Relaxed structures from a DFT study of these cases:
- an O dangling bond (backed by two Al) with added H near the interface of amorphous Al2O3 on monolayer MoS2
- an O dangling bond (backed by two Al) near the interface of amorphous Al2O3 on monolayer MoS2

They can include metastable forms and reference structures, such as a clean host or a free molecule. Learned potentials proposed many of the starting structures, and made any amorphous part.

A periodic cell (Al60H7Mo16O94S32, charge -1), relaxed in HSE06+D3(BJ):
209
Lattice="12.6898 0 0 0 10.9897 0 0 0 19.6064" pbc="T T T"
S 0.289 1.668 1.505
S 3.488 1.666 1.477
S 6.657 1.665 1.481
S 9.835 1.663 1.491
S 1.891 4.416 1.486
S 5.072 4.415 1.475
S 8.241 4.416 1.476
S 11.419 4.413 1.469
S 0.316 7.162 1.472
S 3.493 7.155 1.483
S 6.656 7.163 1.488
S 9.824 7.171 1.482
S 1.915 9.9 1.507
S 5.076 9.906 1.49
S 8.244 9.908 1.49
S 11.398 9.914 1.5
Mo 11.418 0.749 3.044
Mo 1.896 0.765 3.016
Mo 5.07 0.752 3.023
Mo 8.24 0.75 3.024
Mo 0.308 3.501 3.024
Mo 3.485 3.498 3.014
Mo 6.656 3.499 3.018
Mo 9.832 3.507 3.015
Mo 1.901 6.247 3.019
Mo 5.073 6.238 3.024
Mo 8.243 6.243 3.018
Mo 11.42 6.247 3.007
Mo 0.3 8.986 3.02
Mo 3.5 8.98 3.028
Mo 6.662 8.993 3.03
Mo 9.826 8.997 3.036
S 3.486 1.669 4.548
S 11.414 4.432 4.542
S 1.892 9.903 4.528
S 0.317 1.676 4.571
S 6.654 1.671 4.561
S 9.823 1.681 4.558
S 1.9 4.418 4.556
S 5.069 4.406 4.558
S 8.245 4.412 4.556
S 3.487 7.15 4.565
S 0.311 7.156 4.554
S 6.66 7.156 4.563
S 9.835 7.155 4.554
S 5.074 9.911 4.566
S 8.242 9.913 4.572
S 11.419 9.903 4.573
H 1.989 10.612 6.591
H 8.421 6.914 6.801
H 9.148 1.987 7.101
H 3.257 2.337 7.326
O 2.291 2.635 7.367
O 11.426 3.533 7.353
O 2.315 10.889 7.456
O 11.692 6.585 7.727
O 10.597 9.143 7.702
O 4.767 2.054 7.799
O 8.568 6.883 7.752
O 12.396 0.644 7.859
O 9.534 1.663 7.916
O 0.786 8.897 7.892
O 6.668 4.583 8.039
O 3.888 4.799 8.128
O 1.115 5.351 8.088
Al 1.39 1.31 8.234
Al 11.344 2.065 8.232
Al 12.049 4.899 8.155
Al 10.279 7.554 8.237
Al 0.805 7.149 8.335
O 2.769 7.584 8.337
Al 12.037 9.881 8.261
Al 5.285 3.619 8.432
O 4.608 9.918 8.44
Al 2.236 4.055 8.489
Al 2.546 9.381 8.497
O 5.654 7.153 8.604
Al 5.209 0.633 8.72
Al 7.157 6.088 8.65
Al 3.997 6.425 8.79
O 6.879 1.095 9.148
O 0.526 2.759 9.198
Al 8.598 1.419 9.431
Al 5.571 8.751 9.384
O 2.391 1.107 9.675
O 11.612 4.845 9.886
O 10.141 7.227 9.939
O 10.919 1.949 9.982
O 0.27 7.322 10.032
O 12.066 9.918 10.044
O 9.407 0.055 10.2
O 5.294 3.401 10.22
O 2.657 3.747 10.165
O 6.933 9.365 10.264
O 2.197 9.664 10.255
O 7.626 6.209 10.351
O 4.898 0.564 10.521
O 3.737 6.164 10.538
Al 1.629 2.377 10.671
O 8.068 2.591 10.662
Al 11.801 3.306 10.734
Al 11.268 0.305 10.849
Al 11.569 6.417 10.797
Al 6.252 1.938 10.891
O 4.688 8.585 10.887
Al 0.619 8.853 10.939
Al 3.163 0.166 10.972
Al 4.021 4.446 11.126
Al 8.275 10.117 11.12
O 0.202 0.954 11.406
Al 8.975 7.163 11.364
Al 3.461 7.576 11.634
Al 6.867 5.624 11.825
Al 5.665 9.969 11.757
O 0.53 3.271 11.85
O 9.215 8.855 11.882
O 7.091 0.203 12.003
Al 8.874 3.145 12.098
O 10.586 3.565 12.062
O 10.281 6.25 12.142
O 1.803 7.943 12.139
O 2.641 1.674 12.154
O 5.34 4.982 12.316
O 12.606 5.711 12.275
O 12.106 8.427 12.352
O 3.94 10.351 12.423
O 10.69 10.85 12.525
O 5.916 2.306 12.644
O 2.918 4.368 12.634
O 7.744 4.335 12.699
O 7.78 6.812 12.765
Al 0.791 1.559 12.946
Al 1.056 4.442 13.125
Al 10.995 4.962 13.131
Al 10.615 9.138 13.074
O 8.866 1.817 13.219
Al 0.531 7.165 13.159
O 6.248 9.047 13.189
O 4.07 7.16 13.279
Al 7.123 1.275 13.633
Al 10.366 1.072 13.734
Al 3.247 2.729 13.657
Al 6.085 3.835 13.747
O 1.446 0.051 13.803
Al 3.183 10.834 13.874
Al 3.495 5.595 13.98
O 12.029 1.596 14.088
O 1.513 2.868 14.149
Al 8.155 5.732 14.117
O 1.643 5.892 14.122
Al 4.952 8.408 14.164
O 12.231 4.367 14.338
O 9.678 4.808 14.331
O 4.342 3.926 14.532
O 9.505 8.649 14.489
O 3.804 1.292 14.633
O 12.163 7.141 14.687
O 6.907 2.628 14.836
O 6.605 5.269 14.797
Al 7.529 9.163 14.761
O 6.998 10.922 14.8
O 3.717 9.515 14.935
O 11.73 9.768 14.919
Al 0.333 10.915 15.145
O 9.806 0.448 15.227
Al 12.624 2.823 15.42
O 6.078 8.26 15.489
Al 0.07 5.623 15.712
O 3.785 6.018 15.711
O 8.493 6.57 15.732
Al 10.139 7.143 15.787
Al 12.577 8.353 16.002
Al 10.077 9.817 16.034
Al 9.914 4.358 16.06
O 1.212 9.54 16.083
O 10.81 2.833 16.247
O 0.528 1.277 16.279
Al 4.109 1.423 16.393
Al 4.293 4.435 16.442
O 11.02 5.684 16.421
O 8.287 9.641 16.43
O 0.703 4.112 16.512
Al 2.908 9.556 16.509
Al 7.107 0.039 16.64
Al 7.01 2.77 16.598
Al 7.081 5.511 16.579
Al 9.875 1.403 16.697
O 3.356 2.95 16.745
O 1.001 6.952 16.672
O 8.334 4.146 16.796
O 10.935 8.354 16.778
O 5.765 1.311 16.885
O 5.886 4.111 17.034
Al 2.719 6.635 16.998
O 8.182 1.461 17.149
O 3.019 0.207 17.192
Al 5.599 8.093 17.169
O 3.67 8.167 17.32
O 10.586 0.001 17.501
Al 1.994 3.694 17.649
O 6.34 6.667 17.668
O 5.996 9.791 17.69
Al 1.391 0.932 17.793
O 2.968 5.149 17.885
H 11.414 10.855 18.006
H 5.439 10.245 18.326
O 0.371 10.708 18.504
O 1.572 2.391 18.665
H 0.631 10.144 19.228

A periodic cell (Al60H7Mo16O94S32, net moment 1 μB), relaxed in HSE06+D3(BJ):
209
Lattice="12.6898 0 0 0 10.9897 0 0 0 19.6064" pbc="T T T"
S 0.354 1.613 1.497
S 3.543 1.611 1.461
S 6.711 1.613 1.465
S 9.887 1.607 1.472
S 1.948 4.352 1.484
S 5.126 4.361 1.46
S 8.294 4.362 1.46
S 11.475 4.352 1.456
S 0.373 7.093 1.454
S 3.549 7.097 1.468
S 6.712 7.108 1.47
S 9.879 7.112 1.465
S 1.97 9.836 1.479
S 5.127 9.849 1.476
S 11.456 9.848 1.477
S 8.298 9.853 1.47
Mo 1.951 0.698 2.992
Mo 5.125 0.698 3.003
Mo 8.295 0.696 3.004
Mo 11.474 0.686 3.015
Mo 0.367 3.44 3.013
Mo 3.54 3.441 2.999
Mo 6.709 3.445 2.999
Mo 9.885 3.449 2.995
Mo 1.959 6.183 3.001
Mo 5.129 6.184 3.005
Mo 8.297 6.189 2.999
Mo 11.471 6.185 2.988
Mo 0.359 8.924 2.99
Mo 3.55 8.922 3.011
Mo 6.716 8.938 3.009
Mo 9.882 8.939 3.013
S 0.372 1.607 4.547
S 3.54 1.608 4.526
S 6.709 1.616 4.537
S 9.882 1.618 4.531
S 1.959 4.359 4.541
S 5.126 4.353 4.539
S 8.298 4.357 4.534
S 11.466 4.369 4.52
S 0.366 7.097 4.526
S 3.544 7.092 4.544
S 6.716 7.104 4.543
S 9.889 7.1 4.53
S 1.944 9.838 4.505
S 11.477 9.841 4.542
S 5.129 9.856 4.543
S 8.299 9.858 4.548
H 1.95 10.581 6.601
H 8.382 6.953 6.802
H 9.211 2.287 7.239
H 3.281 2.344 7.317
O 2.311 2.634 7.344
O 11.415 3.553 7.349
O 2.326 10.881 7.435
O 11.683 6.604 7.715
O 8.55 6.9 7.749
O 10.597 9.159 7.676
O 4.77 2.049 7.795
O 12.409 0.653 7.853
O 9.551 1.741 7.95
O 0.788 8.909 7.886
O 6.655 4.586 8.04
O 3.868 4.792 8.146
Al 12.039 4.923 8.149
O 1.105 5.358 8.086
Al 1.416 1.306 8.213
Al 10.27 7.575 8.226
Al 11.401 2.098 8.273
Al 0.808 7.161 8.336
O 2.761 7.585 8.337
Al 12.037 9.893 8.254
Al 5.27 3.619 8.44
Al 2.204 4.038 8.501
Al 2.557 9.385 8.504
O 4.588 9.912 8.464
O 5.636 7.152 8.623
Al 5.194 0.632 8.735
Al 7.143 6.094 8.653
Al 3.977 6.42 8.804
O 0.548 2.764 9.146
O 6.863 1.102 9.162
Al 8.579 1.44 9.43
Al 5.554 8.746 9.413
O 2.401 1.107 9.67
O 11.595 4.869 9.88
O 10.127 7.254 9.928
O 10.979 1.968 10.028
O 0.263 7.336 10.029
O 12.06 9.928 10.035
O 9.406 0.087 10.193
O 5.269 3.393 10.224
O 2.627 3.745 10.187
O 7.624 6.22 10.349
O 6.921 9.375 10.275
O 2.198 9.665 10.261
O 4.89 0.557 10.539
O 3.711 6.171 10.553
Al 1.596 2.358 10.667
O 8.057 2.609 10.667
Al 11.751 3.37 10.782
Al 11.552 6.45 10.79
Al 11.292 0.318 10.857
Al 6.239 1.943 10.896
O 4.682 8.582 10.927
Al 0.616 8.869 10.937
Al 3.153 0.166 10.986
Al 3.998 4.452 11.133
Al 8.27 10.143 11.11
O 0.259 0.914 11.415
Al 8.959 7.19 11.356
Al 3.449 7.572 11.664
O 0.497 3.261 11.849
Al 6.857 5.645 11.82
Al 5.659 9.982 11.775
O 9.204 8.88 11.874
O 7.089 0.213 12.015
Al 8.847 3.159 12.111
O 10.547 3.611 12.087
O 10.268 6.287 12.136
O 2.639 1.684 12.17
O 1.788 7.948 12.151
O 5.337 4.989 12.298
O 12.583 5.717 12.267
O 12.088 8.441 12.338
O 3.932 10.367 12.454
O 10.693 10.871 12.524
O 5.916 2.314 12.648
O 2.891 4.397 12.657
O 7.728 4.358 12.717
O 7.761 6.835 12.763
Al 0.791 1.552 12.962
Al 1.02 4.447 13.122
Al 10.968 5.011 13.146
Al 0.495 7.178 13.149
Al 10.599 9.154 13.065
O 8.858 1.832 13.232
O 6.23 9.063 13.215
O 4.037 7.162 13.339
Al 7.115 1.286 13.643
Al 3.226 2.739 13.645
Al 10.359 1.082 13.739
Al 6.102 3.852 13.715
O 1.442 0.063 13.851
Al 3.179 10.868 13.905
Al 3.411 5.621 14.028
O 12.026 1.597 14.102
O 1.497 2.885 14.15
Al 8.124 5.775 14.133
O 1.585 5.91 14.136
Al 4.922 8.442 14.184
O 12.203 4.379 14.335
O 9.659 4.872 14.348
O 4.357 3.927 14.498
O 9.487 8.684 14.488
O 3.774 1.335 14.679
O 12.1 7.153 14.669
O 6.903 2.655 14.84
O 6.575 5.291 14.82
Al 7.503 9.18 14.776
O 6.974 10.943 14.815
O 11.736 9.778 14.912
O 3.677 9.536 14.964
O 9.804 0.457 15.234
Al 0.303 10.958 15.174
Al 12.621 2.852 15.429
O 6.043 8.277 15.51
Al 0.065 5.647 15.704
O 8.471 6.618 15.742
O 3.665 5.912 15.816
Al 10.139 7.153 15.774
Al 12.551 8.377 15.975
Al 10.05 9.825 16.034
Al 9.922 4.38 16.063
O 10.803 2.85 16.243
O 1.151 9.607 16.216
O 0.509 1.315 16.306
Al 4.414 4.37 16.279
Al 4.078 1.476 16.444
O 11.017 5.705 16.435
O 8.264 9.664 16.443
O 0.705 4.139 16.501
Al 2.88 9.58 16.541
Al 7.031 2.793 16.601
Al 7.1 5.551 16.604
O 0.968 7.01 16.63
Al 7.083 0.062 16.65
Al 9.867 1.425 16.696
O 3.377 3.053 16.82
O 8.347 4.176 16.805
O 10.918 8.376 16.775
O 5.747 1.349 16.9
O 5.92 4.133 17.059
Al 2.646 6.63 17.111
O 3 0.244 17.226
O 8.175 1.479 17.155
Al 5.57 8.112 17.191
O 3.641 8.175 17.335
O 10.582 0.031 17.514
Al 1.965 3.791 17.712
O 6.335 6.696 17.691
O 5.967 9.82 17.701
Al 1.369 0.969 17.82
H 11.388 10.934 18.051
O 2.655 5.306 18.202
H 5.386 10.29 18.302
H 0.517 9.876 18.553
O 1.547 2.434 18.68
O 0.406 10.808 18.723

A periodic cell (Al60H7Mo16O94S32, net moment 1 μB), relaxed in HSE06+D3(BJ):
209
Lattice="12.6898 0 0 0 10.9897 0 0 0 19.6064" pbc="T T T"
S 0.369 1.61 1.497
S 3.56 1.609 1.46
S 6.729 1.61 1.466
S 9.903 1.605 1.474
S 11.491 4.35 1.457
S 1.966 4.354 1.478
S 5.146 4.359 1.46
S 8.312 4.359 1.463
S 0.389 7.092 1.456
S 3.567 7.096 1.469
S 6.73 7.105 1.472
S 9.896 7.109 1.468
S 1.986 9.836 1.479
S 5.145 9.847 1.477
S 8.316 9.85 1.473
S 11.473 9.847 1.479
Mo 1.968 0.698 2.992
Mo 5.141 0.697 3.003
Mo 8.312 0.694 3.006
Mo 11.49 0.685 3.017
Mo 0.384 3.439 3.01
Mo 3.558 3.439 2.997
Mo 6.726 3.443 3.001
Mo 9.902 3.446 2.997
Mo 1.975 6.184 3.002
Mo 5.147 6.181 3.006
Mo 8.314 6.186 3.002
Mo 11.488 6.182 2.991
Mo 0.376 8.924 2.991
Mo 3.567 8.922 3.011
Mo 6.733 8.936 3.011
Mo 9.899 8.936 3.016
S 0.39 1.607 4.546
S 3.557 1.608 4.525
S 6.725 1.614 4.539
S 9.9 1.615 4.534
S 5.142 4.35 4.539
S 1.976 4.357 4.537
S 8.315 4.354 4.536
S 11.485 4.365 4.521
S 0.384 7.096 4.528
S 3.561 7.091 4.544
S 6.732 7.101 4.544
S 9.907 7.096 4.533
S 1.961 9.838 4.505
S 11.494 9.839 4.544
S 5.145 9.855 4.544
S 8.315 9.855 4.55
H 1.931 10.581 6.597
H 8.368 6.96 6.81
H 3.272 2.345 7.314
H 9.21 2.319 7.26
O 2.301 2.635 7.336
O 11.399 3.558 7.351
O 2.313 10.882 7.428
O 11.672 6.604 7.717
O 10.584 9.157 7.678
O 12.395 0.653 7.85
O 4.761 2.055 7.791
O 8.541 6.9 7.755
O 0.774 8.909 7.88
O 9.543 1.749 7.954
O 6.65 4.587 8.036
O 3.862 4.795 8.133
O 1.095 5.359 8.081
Al 1.404 1.308 8.208
Al 12.029 4.924 8.155
Al 10.259 7.574 8.233
Al 11.398 2.104 8.281
Al 0.796 7.162 8.333
O 2.752 7.588 8.327
Al 12.024 9.894 8.254
Al 5.264 3.623 8.438
O 4.587 9.921 8.446
Al 2.199 4.041 8.489
Al 2.544 9.387 8.496
O 5.63 7.155 8.608
Al 5.19 0.638 8.731
Al 7.133 6.093 8.657
Al 3.971 6.423 8.794
O 0.533 2.761 9.136
O 6.856 1.109 9.159
Al 8.57 1.446 9.434
Al 5.553 8.754 9.392
O 2.385 1.108 9.663
O 11.587 4.872 9.886
O 10.114 7.249 9.934
O 10.969 1.971 10.035
O 0.252 7.337 10.026
O 12.046 9.928 10.034
O 9.397 0.091 10.196
O 5.265 3.404 10.224
O 2.618 3.742 10.172
O 6.916 9.379 10.262
O 2.186 9.666 10.25
O 7.603 6.215 10.357
O 4.877 0.566 10.531
O 3.705 6.169 10.541
Al 1.584 2.36 10.663
O 8.046 2.612 10.673
Al 11.736 3.374 10.793
Al 11.545 6.455 10.8
Al 11.28 0.317 10.861
Al 6.228 1.946 10.902
O 4.675 8.588 10.898
Al 0.605 8.87 10.934
Al 3.141 0.17 10.977
Al 3.986 4.448 11.126
Al 8.257 10.146 11.107
O 0.243 0.912 11.419
Al 8.941 7.183 11.36
Al 3.441 7.584 11.638
O 0.488 3.263 11.848
Al 6.835 5.64 11.833
Al 5.646 9.979 11.765
O 9.185 8.878 11.874
O 7.071 0.218 12.007
Al 8.832 3.164 12.119
O 10.534 3.614 12.095
O 10.259 6.293 12.147
O 1.782 7.955 12.138
O 2.622 1.676 12.166
O 5.309 4.991 12.319
O 12.578 5.718 12.273
O 12.081 8.432 12.338
O 3.916 10.354 12.433
O 10.682 10.86 12.529
O 2.888 4.373 12.638
O 5.894 2.319 12.654
O 7.709 4.356 12.722
O 7.748 6.834 12.767
Al 0.787 1.548 12.962
Al 1.026 4.445 13.122
Al 0.512 7.173 13.15
Al 10.584 9.138 13.053
O 8.846 1.829 13.233
Al 10.961 5.012 13.153
O 6.221 9.066 13.207
O 4.043 7.171 13.287
Al 7.099 1.291 13.643
Al 10.348 1.078 13.738
Al 3.225 2.741 13.658
Al 6.061 3.853 13.753
O 1.432 0.056 13.854
Al 3.168 10.85 13.885
Al 3.465 5.607 13.984
O 12.016 1.595 14.104
Al 8.114 5.768 14.132
O 1.614 5.898 14.122
O 1.487 2.878 14.152
Al 4.918 8.421 14.174
O 12.201 4.384 14.341
O 9.647 4.865 14.35
O 4.316 3.94 14.54
O 9.495 8.664 14.492
O 3.788 1.309 14.645
O 12.148 7.159 14.677
O 6.883 2.648 14.846
O 6.569 5.292 14.814
Al 7.494 9.181 14.769
O 6.974 10.941 14.812
O 3.668 9.519 14.95
O 11.728 9.783 14.939
O 9.795 0.461 15.238
Al 0.3 10.957 15.181
Al 12.601 2.85 15.425
O 6.044 8.28 15.503
Al 0.051 5.647 15.706
O 3.752 6.029 15.722
O 8.449 6.609 15.751
Al 10.1 7.167 15.8
Al 12.548 8.373 15.985
Al 10.059 9.833 16.034
Al 9.89 4.388 16.069
O 10.785 2.861 16.246
O 1.152 9.596 16.22
O 0.505 1.316 16.312
Al 4.09 1.449 16.401
Al 4.276 4.448 16.435
O 10.997 5.715 16.427
O 8.27 9.66 16.436
O 0.678 4.139 16.515
Al 2.882 9.581 16.529
Al 7.089 0.061 16.647
Al 6.989 2.795 16.606
Al 7.053 5.539 16.595
Al 9.85 1.433 16.697
O 0.981 6.984 16.663
O 3.331 2.974 16.763
O 8.311 4.175 16.81
O 10.915 8.375 16.788
O 5.744 1.333 16.901
O 5.862 4.133 17.05
Al 2.695 6.655 17.007
O 3.005 0.233 17.213
O 8.162 1.485 17.158
Al 5.573 8.117 17.183
O 3.644 8.19 17.34
O 10.574 0.042 17.518
Al 1.965 3.725 17.655
O 6.312 6.692 17.694
O 5.979 9.817 17.703
Al 1.382 0.959 17.817
O 2.926 5.181 17.916
H 11.382 10.948 18.051
H 5.381 10.298 18.279
H 0.522 9.871 18.543
O 1.542 2.428 18.688
O 0.42 10.802 18.726

A periodic cell (Al60H8Mo16O94S32), relaxed in HSE06+D3(BJ):
210
Lattice="12.6898 0 0 0 10.9897 0 0 0 19.6064" pbc="T T T"
S 0.417 7.208 1.549
S 0.391 1.735 1.625
S 3.591 1.721 1.565
S 6.757 1.718 1.565
S 9.928 1.717 1.572
S 1.991 4.459 1.589
S 5.168 4.46 1.567
S 8.341 4.463 1.564
S 11.523 4.463 1.564
S 3.595 7.2 1.562
S 6.755 7.207 1.571
S 9.921 7.219 1.563
S 2.016 9.95 1.575
S 5.179 9.954 1.566
S 8.341 9.957 1.568
S 11.488 9.958 1.578
Mo 2.005 0.806 3.101
Mo 5.173 0.8 3.102
Mo 8.338 0.799 3.104
Mo 11.506 0.794 3.119
Mo 3.586 3.546 3.112
Mo 6.756 3.548 3.107
Mo 0.408 3.566 3.138
Mo 9.932 3.558 3.103
Mo 2.002 6.299 3.1
Mo 5.171 6.286 3.109
Mo 8.344 6.292 3.102
Mo 11.518 6.301 3.088
Mo 0.399 9.037 3.089
Mo 3.6 9.027 3.102
Mo 6.762 9.042 3.109
Mo 9.922 9.045 3.115
S 3.59 1.708 4.635
S 6.754 1.716 4.645
S 9.921 1.725 4.636
S 5.172 4.457 4.65
S 8.345 4.462 4.645
S 11.505 4.497 4.635
S 0.411 7.213 4.631
S 3.587 7.203 4.646
S 6.759 7.208 4.645
S 9.935 7.208 4.635
S 1.991 9.94 4.595
S 5.174 9.958 4.644
S 11.518 9.95 4.647
S 0.413 1.715 4.654
S 2.006 4.48 4.656
S 8.34 9.962 4.653
H 1.982 10.621 6.595
H 8.34 6.973 6.779
H 9.061 1.976 7.073
H 3.221 2.314 7.331
O 11.398 3.499 7.331
O 2.255 2.617 7.37
O 2.28 10.885 7.474
O 11.663 6.561 7.694
O 8.524 6.882 7.721
O 10.569 9.124 7.663
O 12.356 0.63 7.838
O 4.729 2.031 7.786
O 9.464 1.638 7.874
O 0.76 8.878 7.866
O 6.636 4.559 8.013
O 3.855 4.779 8.117
Al 12.019 4.874 8.123
O 1.083 5.328 8.065
Al 1.346 1.299 8.238
Al 11.262 2.021 8.176
Al 10.246 7.533 8.19
Al 12.009 9.859 8.226
Al 0.776 7.127 8.304
O 2.735 7.561 8.323
Al 5.252 3.598 8.411
O 4.559 9.888 8.433
Al 2.204 4.04 8.483
Al 2.517 9.36 8.48
Al 7.123 6.069 8.613
O 5.617 7.13 8.591
Al 5.165 0.605 8.701
Al 3.961 6.404 8.775
O 6.835 1.071 9.132
O 0.509 2.755 9.21
Al 8.554 1.395 9.402
Al 5.525 8.723 9.375
O 2.363 1.093 9.675
O 10.883 1.92 9.932
O 11.583 4.817 9.852
O 10.114 7.203 9.893
O 0.243 7.3 10.004
O 12.036 9.899 10.009
O 9.371 0.032 10.163
O 5.264 3.38 10.2
O 2.637 3.746 10.165
O 6.887 9.346 10.243
O 2.167 9.642 10.242
O 7.605 6.186 10.312
O 4.867 0.534 10.507
O 3.71 6.152 10.53
O 8.036 2.57 10.632
Al 1.622 2.373 10.657
Al 11.797 3.264 10.675
Al 11.538 6.39 10.746
Al 11.232 0.283 10.808
Al 6.221 1.917 10.856
O 4.652 8.563 10.893
Al 0.586 8.835 10.903
Al 3.136 0.132 10.951
Al 4.005 4.441 11.11
Al 8.238 10.094 11.08
Al 8.947 7.134 11.311
O 0.157 0.935 11.386
Al 3.427 7.549 11.636
Al 5.64 9.954 11.735
O 0.507 3.245 11.835
Al 6.85 5.605 11.783
O 9.176 8.826 11.829
O 7.071 0.176 11.984
O 10.572 3.527 12.019
O 2.619 1.661 12.147
Al 8.857 3.119 12.057
O 10.252 6.223 12.094
O 1.767 7.921 12.129
O 12.576 5.695 12.241
O 5.331 4.962 12.284
O 12.064 8.416 12.309
O 3.918 10.343 12.421
O 10.653 10.826 12.489
O 5.895 2.278 12.614
O 2.884 4.377 12.638
O 7.724 4.312 12.668
O 7.756 6.788 12.73
Al 0.763 1.544 12.911
Al 10.56 9.11 13.005
Al 1.013 4.431 13.09
Al 10.963 4.933 13.077
Al 0.467 7.162 13.118
O 8.844 1.799 13.189
O 6.222 9.027 13.169
O 4.018 7.134 13.314
Al 7.106 1.249 13.6
Al 3.21 2.71 13.613
Al 10.339 1.047 13.695
Al 6.102 3.81 13.674
O 1.421 0.037 13.786
Al 3.156 10.838 13.863
Al 3.397 5.593 14.002
O 12.014 1.551 14.078
O 1.484 2.859 14.13
Al 8.132 5.716 14.086
O 1.567 5.88 14.126
Al 4.921 8.411 14.144
O 12.195 4.348 14.295
O 9.658 4.791 14.29
O 9.484 8.652 14.445
O 4.354 3.879 14.468
O 12.101 7.152 14.649
O 3.75 1.301 14.652
Al 7.501 9.148 14.732
O 6.897 2.614 14.803
O 6.578 5.245 14.787
O 6.967 10.907 14.778
O 3.671 9.506 14.917
O 11.73 9.756 14.906
Al 0.273 10.954 15.097
O 9.794 0.432 15.198
Al 12.603 2.835 15.374
O 6.041 8.25 15.471
Al 0.071 5.646 15.645
O 8.494 6.561 15.688
Al 10.154 7.128 15.727
O 3.654 5.855 15.796
Al 9.93 4.349 16.013
Al 12.553 8.381 15.971
Al 10.05 9.797 15.998
O 0.519 1.299 16.25
O 10.817 2.819 16.214
Al 4.449 4.33 16.226
O 1.161 9.632 16.195
Al 4.102 1.44 16.398
O 11.027 5.673 16.378
O 8.264 9.626 16.398
O 0.693 4.119 16.461
Al 2.895 9.531 16.492
Al 7.089 0.023 16.615
Al 7.047 2.754 16.563
Al 7.12 5.507 16.565
O 0.983 7.006 16.591
Al 9.869 1.395 16.661
O 10.909 8.346 16.746
O 3.382 3.018 16.805
O 8.36 4.131 16.759
O 5.757 1.314 16.861
O 5.934 4.086 17.029
O 8.18 1.44 17.119
Al 2.652 6.616 17.086
O 3.027 0.204 17.19
Al 5.593 8.076 17.158
O 3.656 8.14 17.292
O 10.587 10.988 17.461
Al 1.992 3.828 17.594
O 6.347 6.651 17.639
Al 1.38 0.794 17.671
O 5.976 9.78 17.67
H 11.357 10.863 18.04
O 2.628 5.297 18.186
H 5.485 10.208 18.374
O 1.553 2.371 18.546
O 0.359 10.854 18.694
H 0.598 10.025 19.1
H 1.038 2.38 19.368
